Relaxed structures: CdPSe3 on BiTeCl

In the stack, the two sheets are strained by up to about 3% to share a cell.

The stack (Bi9Cd8Cl9P8Se24Te9), relaxed in r2SCAN+rVV10:
67
Lattice="12.8966 0 0 -6.4483 11.1688 0 0 0 24.3156" pbc="T T F"
Te 2.147 1.242 7.027
Te 6.451 1.243 7.027
Te 10.747 1.238 7.027
Te 0.003 4.966 7.027
Te 4.299 4.961 7.027
Te 8.595 4.965 7.027
Te -2.149 8.684 7.027
Te 2.147 8.687 7.027
Te 6.451 8.688 7.026
Bi -0.001 0.001 8.766
Bi 4.299 0 8.776
Bi -2.148 3.722 8.776
Bi 2.149 3.721 8.768
Bi 6.447 3.724 8.767
Bi -4.298 7.445 8.768
Bi -0.001 7.447 8.77
Bi 4.299 7.447 8.776
Bi 2.15 11.167 8.769
Cl 8.614 2.487 10.347
Cl -4.285 9.937 10.346
Cl -0.011 2.485 10.362
Cl 4.294 2.47 10.364
Cl -2.151 6.195 10.369
Cl 2.165 6.214 10.353
Cl 6.437 6.211 10.363
Cl -0.009 9.93 10.369
Cl 4.296 9.915 10.361
Se 4.539 0.132 13.738
Se -1.774 3.855 13.742
Se -1.842 7.697 13.744
Se 4.608 7.692 13.739
Se 1.457 9.441 13.74
Se 10.993 0.142 13.758
Se 1.395 2.106 13.757
Se 7.821 2.099 13.768
Se 4.678 3.867 13.751
Se 1.313 5.713 13.757
Se 7.782 5.71 13.755
Se -5.008 9.432 13.775
P 0.308 3.889 14.408
P 6.759 3.895 14.413
P -2.916 9.479 14.408
P 3.537 9.479 14.403
Cd 0.31 0.172 15.484
Cd 6.757 0.169 15.482
Cd -2.913 5.754 15.48
Cd 3.535 5.755 15.481
Cd 3.534 2.031 15.595
Cd 9.983 2.032 15.597
Cd 0.309 7.616 15.595
Cd 6.758 7.614 15.597
P 0.308 3.891 16.678
P 6.757 3.894 16.681
P -2.915 9.478 16.678
P 3.535 9.477 16.675
Se 2.462 0.096 17.335
Se 8.909 0.093 17.333
Se -0.701 2.068 17.334
Se 5.745 2.071 17.333
Se 2.392 3.931 17.332
Se 8.842 3.929 17.334
Se -0.765 5.678 17.331
Se 5.686 5.682 17.334
Se -3.921 7.653 17.333
Se 2.524 7.653 17.329
Se -0.829 9.516 17.33
Se 5.617 9.513 17.334
